Relaxed point defects in Zr3SiC (Cmcm)

Each is one defect in a periodic cell, named by the atoms that it adds and removes. Nearby atoms may have rearranged, and its site needn't be the most stable one. Unless it was free, the lattice is the bulk crystal's, which may come from another functional.

Cu in place of one Zr atom (C12CuSi12Zr35), relaxed in r2SCAN:
60
Lattice="-10.474 0 0 5.237 5.6056 8.8208 0 22.4225 17.6415" pbc="T T T"
Si -8.796 2.789 2.205
Si -5.237 2.78 2.205
Si -1.678 2.789 2.205
Zr -6.991 4.127 3.964
Zr -3.483 4.127 3.964
Zr 0 4.163 3.985
C -8.722 5.608 4.423
C -5.237 5.604 4.423
C -1.752 5.608 4.423
Zr -5.237 4.959 6.62
Zr -1.749 4.965 6.633
Zr 1.749 4.965 6.633
Si -5.237 8.422 6.637
Zr -6.955 7.077 8.415
Zr -3.519 7.077 8.415
Zr 0 7.087 8.365
Zr -5.237 9.768 9.246
Zr -1.754 9.733 9.268
Zr 1.754 9.733 9.268
Zr -7.001 11.841 11.026
Zr -3.473 11.841 11.026
Zr 0 11.852 11.026
Si -5.237 13.896 11.026
Si -8.727 14.004 11.026
Si -1.747 14.004 11.026
Zr -6.944 15.338 12.752
Zr -3.53 15.338 12.752
Zr 0 15.365 12.763
Zr -5.237 12.697 13.69
Zr -1.743 12.687 13.684
Zr 1.743 12.687 13.684
Si -3.479 14.029 15.433
Si 3.479 14.029 15.433
Zr -5.237 16.17 15.431
Zr -1.749 16.176 15.419
Zr 1.749 16.176 15.419
Zr -6.98 18.292 17.189
Zr -3.494 18.292 17.189
Zr 0 18.302 17.182
C -5.237 16.815 17.629
C -1.752 16.819 17.629
C 1.752 16.819 17.629
C -7.02 22.428 17.664
C -3.454 22.428 17.664
C 0 22.439 17.744
Zr -1.707 20.944 18.121
Zr 1.707 20.944 18.121
Zr -5.237 20.97 18.109
Cu 0 22.969 19.847
Zr -6.964 23.099 19.847
Zr -3.51 23.099 19.847
C 0 22.439 21.95
C -3.454 22.428 22.029
C 3.454 22.428 22.029
Zr -5.237 23.903 22.508
Zr -1.718 23.893 22.458
Zr 1.718 23.893 22.458
Si 0 25.239 24.235
Si -3.479 25.241 24.261
Si 3.479 25.241 24.261

Cu in place of one Si atom (C12CuSi11Zr36), relaxed in r2SCAN:
60
Lattice="-10.474 0 0 5.237 5.6056 8.8208 0 22.4225 17.6415" pbc="T T T"
Si -8.724 2.803 2.205
Si -5.237 2.791 2.205
Si -1.75 2.803 2.205
Zr -6.982 4.135 3.962
Zr -3.492 4.135 3.962
Zr 0 4.118 3.969
C -8.731 5.606 4.417
C -1.743 5.606 4.417
Zr -1.743 4.935 6.625
Zr 1.743 4.935 6.625
Zr -5.237 4.971 6.608
Zr -6.988 7.086 8.369
Zr -3.486 7.086 8.369
Zr 0 7.073 8.377
C -5.237 5.61 8.817
C 0 11.218 8.828
Zr -5.237 9.724 9.262
Zr -1.745 9.741 9.269
Zr 1.745 9.741 9.269
Zr -6.918 11.847 11.026
Zr -3.556 11.847 11.026
Zr 0 11.877 11.026
Si -8.679 13.987 11.026
Si -1.795 13.987 11.026
Zr 0 15.34 12.768
Zr -6.962 15.359 12.779
Zr -3.512 15.359 12.779
C 0 11.218 13.224
C -8.727 16.811 13.228
C -5.237 16.821 13.235
C -1.747 16.811 13.228
Zr -5.237 12.652 13.741
Zr -1.763 12.679 13.68
Zr 1.763 12.679 13.68
Si -3.497 14.042 15.445
Si 0 14.012 15.427
Si 3.497 14.042 15.445
Zr -1.743 16.146 15.427
Zr 1.743 16.146 15.427
Zr -5.237 16.183 15.444
Si -5.237 19.618 15.445
Zr 0 18.258 17.132
Zr -7 18.284 17.192
Zr -3.474 18.284 17.192
C -1.743 16.818 17.635
C 1.743 16.818 17.635
C -6.984 22.416 17.645
C -3.49 22.416 17.645
Zr -5.237 20.946 18.104
Zr -1.725 20.965 18.094
Zr 1.725 20.965 18.094
Cu 0 19.648 19.847
Zr -6.988 23.078 19.847
Zr -3.486 23.078 19.847
Zr 0 23.094 19.847
Zr -5.237 23.89 22.496
Zr -1.751 23.903 22.504
Zr 1.751 23.903 22.504
Si -3.497 25.253 24.248
Si 3.497 25.253 24.248

Cu in place of one C atom (C11CuSi12Zr36), relaxed in r2SCAN:
60
Lattice="-10.474 0 0 5.237 5.6056 8.8208 0 22.4225 17.6415" pbc="T T T"
C -6.933 0.002 0.002
C -3.533 0.002 0.002
Si -8.703 2.827 2.224
Si -1.762 2.827 2.224
Zr -6.986 4.134 3.967
Zr -3.48 4.134 3.967
Zr 0.004 4.123 3.963
C -8.73 5.613 4.418
C -1.735 5.613 4.418
Zr -5.233 4.87 6.484
Zr -1.72 4.927 6.613
Zr 1.728 4.927 6.613
Si -5.233 8.356 6.67
Zr 0.004 7.089 8.354
Zr -7.182 7.175 8.354
Zr -3.284 7.175 8.354
Cu -5.233 5.611 8.821
C -10.47 11.213 8.822
C -6.968 11.213 8.822
C -3.498 11.213 8.822
Zr -5.233 9.724 9.279
Zr -1.747 9.749 9.261
Zr 1.755 9.749 9.261
Si 0.004 8.424 11.027
Zr 0.004 11.822 11.029
Zr -6.95 11.864 11.031
Zr -3.516 11.864 11.031
Si -8.757 13.939 11.069
Si -1.709 13.939 11.069
Zr -6.998 15.343 12.775
Zr -3.468 15.343 12.775
Zr 0.004 15.36 12.777
C 0.004 11.232 13.221
C -5.233 16.802 13.244
Zr -5.233 12.673 13.688
Zr -1.761 12.69 13.691
Zr 1.769 12.69 13.691
Si -3.52 14.094 15.395
Si 3.529 14.095 15.395
Zr -5.233 16.211 15.436
Zr -1.713 16.168 15.435
Zr 1.721 16.168 15.435
Si -8.704 19.6 15.421
Si -5.233 19.609 15.438
Si -1.762 19.6 15.421
Zr -6.984 18.284 17.204
Zr -3.482 18.284 17.204
Zr 0.004 18.308 17.187
Zr -5.233 20.943 18.112
Zr -1.943 20.859 18.11
Zr 1.951 20.859 18.111
Si 0.004 19.676 19.795
Zr -6.957 23.106 19.853
Zr -3.509 23.106 19.853
Zr 0.004 23.162 19.982
C -3.494 22.42 22.047
C 3.502 22.42 22.047
Zr -5.233 23.91 22.502
Zr -1.749 23.899 22.498
Zr 1.757 23.899 22.498
